Relaxed structures: P63/mmc Nb2GaC(0001) on Fm-3m Cu(111)

9 cells of Nb2GaC(0001) on 13 of Cu(111), with [2-1-10] along [3-41]; the film is strained by −3.0% and −3.0% in the plane and +2.5% along its normal. The learned potential PET-MAD placed the film on the substrate, for up to three pairs of terminations. DFT then relaxed up to 6 Å on each side of the interface, with the rest of the substrate held and the rest of the film rigid, and the same atoms of each slab alone.

The interface (18 C, 78 Cu, 18 Ga and 36 Nb atoms), relaxed in r2SCAN+rVV10:
150
Lattice="-2.5239 8.7432 0 -6.3098 -6.5574 0 0 0 38.4" pbc="T T F"
Cu -6.309 -3.648 7.131
Cu -3.785 -3.648 7.131
Cu -7.571 -1.462 7.131
Cu -5.047 -1.462 7.131
Cu -2.523 -1.462 7.131
Cu -6.309 0.724 7.131
Cu -3.785 0.724 7.131
Cu -1.261 0.724 7.131
Cu -7.571 2.909 7.131
Cu -5.047 2.909 7.131
Cu -2.523 2.909 7.131
Cu -3.785 5.095 7.131
Cu -2.523 7.281 7.131
Cu -6.31 -5.106 9.159
Cu -5.048 -2.92 9.159
Cu -6.31 -0.734 9.159
Cu -3.786 -0.734 9.159
Cu -1.262 -0.734 9.159
Cu -7.572 1.452 9.159
Cu -5.048 1.452 9.159
Cu -2.524 1.452 9.159
Cu -6.31 3.638 9.159
Cu -3.786 3.638 9.159
Cu -1.262 3.638 9.159
Cu -5.048 5.823 9.159
Cu -2.524 5.823 9.159
Cu -5.043 -4.369 11.191
Cu -6.305 -2.184 11.191
Cu -3.781 -2.184 11.191
Cu -7.567 0.002 11.191
Cu -5.043 0.002 11.191
Cu -2.519 0.002 11.191
Cu -8.829 2.188 11.191
Cu -6.305 2.188 11.191
Cu -3.781 2.188 11.191
Cu -1.257 2.188 11.191
Cu -5.043 4.374 11.191
Cu -2.519 4.374 11.191
Cu -3.781 6.559 11.191
Cu -6.325 0.726 13.233
Cu -3.776 0.726 13.216
Cu -1.25 0.734 13.235
Cu -5.058 2.924 13.218
Cu -2.512 2.938 13.218
Cu -3.778 5.128 13.234
Cu -2.526 7.297 13.245
Cu -6.304 -3.628 13.273
Cu -3.782 -3.637 13.275
Cu -5.04 -1.455 13.272
Cu -2.513 -1.46 13.253
Cu -7.563 -1.436 13.257
Cu -7.587 2.924 13.251
Cu -5.043 1.431 15.2
Cu -2.495 1.5 15.215
Cu -3.814 3.69 15.207
Cu -6.349 -5.065 15.347
Cu -6.264 -0.699 15.347
Cu -3.704 -0.737 15.292
Cu -1.233 -0.709 15.31
Cu -7.585 1.449 15.301
Cu -6.367 3.601 15.299
Cu -1.27 3.739 15.308
Cu -5.035 5.811 15.343
Cu -2.526 5.875 15.319
Cu -5.034 -2.903 15.355
Cu -3.809 2.231 17.111
Cu -2.297 0.242 17.349
Cu -6.229 1.906 17.327
Cu -5.153 -4.385 17.442
Cu -3.71 -2.234 17.435
Cu -6.247 -2.102 17.447
Cu -7.579 -0.105 17.423
Cu -4.745 -0.041 17.358
Cu -8.7 2.194 17.416
Cu -1.362 2.477 17.38
Cu -5.26 4.203 17.365
Cu -2.811 4.481 17.362
Cu -3.831 6.682 17.428
Nb -3.709 2.172 19.615
Nb -6.677 2.931 19.649
Nb -4.978 -2.929 19.69
Nb -2.879 -0.771 19.673
Nb -5.855 -0.021 19.665
Nb -0.753 1.426 19.66
Nb -1.595 4.37 19.662
Nb -4.539 5.119 19.669
Nb -2.454 7.278 19.677
C -6.664 -3.427 20.905
C -4.566 -1.225 20.907
C -7.511 -0.51 20.927
C -2.461 0.951 20.88
C -5.397 1.683 20.87
C -8.339 2.407 20.919
C -3.296 3.857 20.883
C -6.228 4.597 20.908
C -4.138 6.785 20.932
Nb -5.398 -4.642 22.184
Nb -3.301 -2.457 22.189
Nb -6.241 -1.728 22.187
Nb -1.199 -0.263 22.182
Nb -4.141 0.469 22.169
Nb -7.074 1.193 22.18
Nb -2.04 2.641 22.168
Nb -4.973 3.366 22.165
Nb -2.877 5.55 22.186
Ga -4.978 -2.932 24.4
Ga -2.875 -0.746 24.4
Ga -5.819 -0.018 24.4
Ga -0.771 1.439 24.4
Ga -3.716 2.168 24.4
Ga -6.66 2.897 24.4
Ga -1.613 4.354 24.4
Ga -4.557 5.082 24.4
Ga -2.454 7.268 24.4
Nb -5.4 -4.633 26.601
Nb -3.296 -2.448 26.601
Nb -6.241 -1.719 26.601
Nb -1.193 -0.262 26.601
Nb -4.138 0.467 26.601
Nb -7.082 1.195 26.601
Nb -2.034 2.653 26.601
Nb -4.979 3.381 26.601
Nb -2.876 5.567 26.601
C -6.662 -3.42 27.878
C -4.559 -1.234 27.878
C -7.503 -0.505 27.878
C -2.455 0.952 27.878
C -5.4 1.68 27.878
C -8.345 2.409 27.878
C -3.297 3.866 27.878
C -6.241 4.595 27.878
C -4.138 6.781 27.878
Nb -4.977 -2.934 29.134
Nb -2.874 -0.748 29.134
Nb -5.819 -0.019 29.134
Nb -0.771 1.438 29.134
Nb -3.715 2.167 29.134
Nb -6.66 2.895 29.134
Nb -1.612 4.352 29.134
Nb -4.557 5.081 29.134
Nb -2.454 7.267 29.134
Ga -5.391 -4.633 31.312
Ga -3.288 -2.447 31.312
Ga -6.233 -1.718 31.312
Ga -1.185 -0.261 31.312
Ga -4.129 0.468 31.312
Ga -7.074 1.196 31.312
Ga -2.026 2.654 31.312
Ga -4.971 3.382 31.312
Ga -2.867 5.568 31.312

The strained slab of P63/mmc Nb2GaC(0001) alone (18 C, 18 Ga and 36 Nb atoms), relaxed in r2SCAN+rVV10:
72
Lattice="-2.5239 8.7432 0 -6.3098 -6.5574 0 0 0 25.6" pbc="T T F"
Nb -4.959 -2.932 6.968
Nb -2.855 -0.746 6.968
Nb -5.8 -0.018 6.968
Nb -0.752 1.44 6.968
Nb -3.697 2.168 6.968
Nb -6.641 2.897 6.968
Nb -1.593 4.354 6.968
Nb -4.538 5.083 6.968
Nb -2.435 7.268 6.968
C -6.644 -3.429 8.185
C -4.541 -1.243 8.185
C -7.485 -0.514 8.185
C -2.437 0.943 8.185
C -5.382 1.672 8.185
C -8.327 2.4 8.185
C -3.279 3.857 8.185
C -6.223 4.586 8.185
C -4.12 6.772 8.185
Nb -5.383 -4.648 9.467
Nb -3.28 -2.462 9.467
Nb -6.225 -1.733 9.467
Nb -1.177 -0.276 9.467
Nb -4.121 0.453 9.467
Nb -7.066 1.181 9.467
Nb -2.018 2.638 9.467
Nb -4.963 3.367 9.467
Nb -2.859 5.553 9.467
Ga -4.961 -2.941 11.691
Ga -2.857 -0.755 11.691
Ga -5.802 -0.026 11.691
Ga -0.754 1.431 11.691
Ga -3.699 2.16 11.691
Ga -6.643 2.888 11.691
Ga -1.595 4.345 11.691
Ga -4.54 5.074 11.691
Ga -2.437 7.26 11.691
Nb -5.382 -4.642 13.891
Nb -3.279 -2.456 13.891
Nb -6.224 -1.727 13.891
Nb -1.176 -0.27 13.891
Nb -4.12 0.458 13.891
Nb -7.065 1.187 13.891
Nb -2.017 2.644 13.891
Nb -4.962 3.373 13.891
Nb -2.859 5.559 13.891
C -6.645 -3.428 15.169
C -4.541 -1.242 15.169
C -7.486 -0.514 15.169
C -2.438 0.943 15.169
C -5.383 1.672 15.169
C -8.327 2.401 15.169
C -3.279 3.858 15.169
C -6.224 4.586 15.169
C -4.121 6.772 15.169
Nb -4.96 -2.942 16.425
Nb -2.857 -0.756 16.425
Nb -5.801 -0.028 16.425
Nb -0.753 1.429 16.425
Nb -3.698 2.158 16.425
Nb -6.643 2.887 16.425
Nb -1.595 4.344 16.425
Nb -4.539 5.072 16.425
Nb -2.436 7.258 16.425
Ga -5.374 -4.641 18.603
Ga -3.271 -2.455 18.603
Ga -6.215 -1.726 18.603
Ga -1.167 -0.269 18.603
Ga -4.112 0.459 18.603
Ga -7.057 1.188 18.603
Ga -2.009 2.645 18.603
Ga -4.953 3.374 18.603
Ga -2.85 5.559 18.603
